Relaxed structures: SrFI on MgPSe3

In the stack, the two sheets are strained by up to about 3% to share a cell.

The stack (F24I24Mg12P12Se36Sr24), relaxed in r2SCAN+rVV10:
132
Lattice="12.7067 0 0 3.7 16.7316 0 0 0 27.1477" pbc="T T F"
Se 1.097 1.862 6.992
Se 7.455 1.861 7.006
Se 4.369 3.753 7.001
Se 10.715 3.753 7.002
Se 1.222 5.515 6.996
Se 7.578 5.515 7.006
Se 4.453 7.439 6.992
Se 10.803 7.439 7.001
Se 7.718 9.331 7.004
Se 14.07 9.332 6.996
Se 4.571 11.096 6.999
Se 10.923 11.095 7.007
Se 7.805 13.013 6.994
Se 14.154 13.015 6.995
Se 4.716 14.908 6.992
Se 11.066 14.909 7.005
Se 7.93 16.673 6.998
Se 14.276 16.674 6.999
P 6.469 3.715 7.615
P 12.82 3.717 7.603
P 3.466 9.294 7.601
P 9.819 9.294 7.616
P 6.819 14.871 7.597
P 13.171 14.871 7.607
Mg 12.696 0.004 8.74
Mg 3.238 1.859 8.672
Mg 9.598 1.858 8.686
Mg 6.583 7.432 8.674
Mg 12.938 7.431 8.673
Mg 3.572 13.014 8.675
Mg 9.925 13.012 8.68
Mg 6.351 0.001 8.761
Mg 3.357 5.581 8.754
Mg 9.71 5.577 8.762
Mg 6.7 11.152 8.757
Mg 13.054 11.153 8.759
P 6.47 3.722 9.834
P 12.827 3.721 9.817
P 3.465 9.292 9.814
P 9.823 9.294 9.835
P 6.815 14.876 9.81
P 13.177 14.875 9.823
Se 2.126 0 10.399
Se 5.36 1.923 10.445
Se 11.723 1.925 10.445
Se 2.225 3.673 10.406
Se 8.574 3.681 10.446
Se 5.483 5.583 10.433
Se 11.852 5.582 10.433
Se 2.362 7.483 10.41
Se 8.713 7.492 10.44
Se 5.564 9.262 10.424
Se 11.932 9.263 10.427
Se 2.481 11.142 10.441
Se 5.7 13.078 10.403
Se 12.069 13.077 10.433
Se 8.911 14.837 10.448
Se 15.279 14.839 10.429
Se 12.189 16.729 10.436
Se 8.833 11.146 10.452
I 6.661 0.169 14.141
I 10.897 0.169 14.136
I 10.76 4.346 14.143
I 10.493 12.716 14.145
I 14.729 12.725 14.142
I 2.433 0.175 14.183
I 6.533 4.345 14.15
I 2.295 4.367 14.173
I 6.405 8.525 14.16
I 10.625 8.531 14.152
I 2.157 8.552 14.16
I 6.271 12.711 14.174
Sr 4.483 2.262 15.805
Sr 8.714 2.259 15.798
Sr 12.947 2.262 15.802
Sr 4.347 6.445 15.804
Sr 8.581 6.442 15.801
Sr 12.814 6.445 15.801
Sr 4.211 10.627 15.804
Sr 8.448 10.626 15.802
Sr 12.681 10.629 15.8
Sr 4.075 14.809 15.803
Sr 8.317 14.81 15.803
Sr 12.548 14.81 15.798
F 0.307 0.17 17.15
F 8.782 0.168 17.15
F 2.36 2.265 17.147
F 6.598 2.262 17.145
F 10.833 2.262 17.144
F 12.881 4.352 17.15
F 2.227 6.448 17.146
F 6.464 6.443 17.145
F 10.698 6.444 17.144
F 6.33 10.627 17.147
F 10.565 10.629 17.144
F 14.8 10.631 17.145
F 6.194 14.81 17.146
F 10.432 14.812 17.144
F 14.666 14.811 17.143
F 4.55 0.168 17.154
F 4.414 4.353 17.153
F 8.649 4.35 17.151
F 4.278 8.534 17.151
F 8.515 8.536 17.152
F 12.749 8.534 17.151
F 4.142 12.718 17.151
F 8.383 12.718 17.152
F 12.615 12.719 17.151
Sr 2.428 0.17 18.493
Sr 6.664 0.17 18.496
Sr 10.899 0.17 18.496
Sr 2.294 4.354 18.494
Sr 6.53 4.353 18.496
Sr 10.765 4.353 18.495
Sr 2.16 8.537 18.495
Sr 6.397 8.536 18.494
Sr 10.631 8.536 18.495
Sr 6.263 12.719 18.494
Sr 10.498 12.719 18.495
Sr 14.732 12.719 18.496
I 4.479 2.262 20.148
I 8.714 2.262 20.149
I 12.951 2.262 20.148
I 4.345 6.445 20.148
I 8.581 6.444 20.149
I 12.816 6.444 20.148
I 4.211 10.628 20.148
I 8.448 10.628 20.148
I 12.682 10.627 20.147
I 4.077 14.81 20.148
I 8.313 14.81 20.149
I 12.548 14.811 20.148
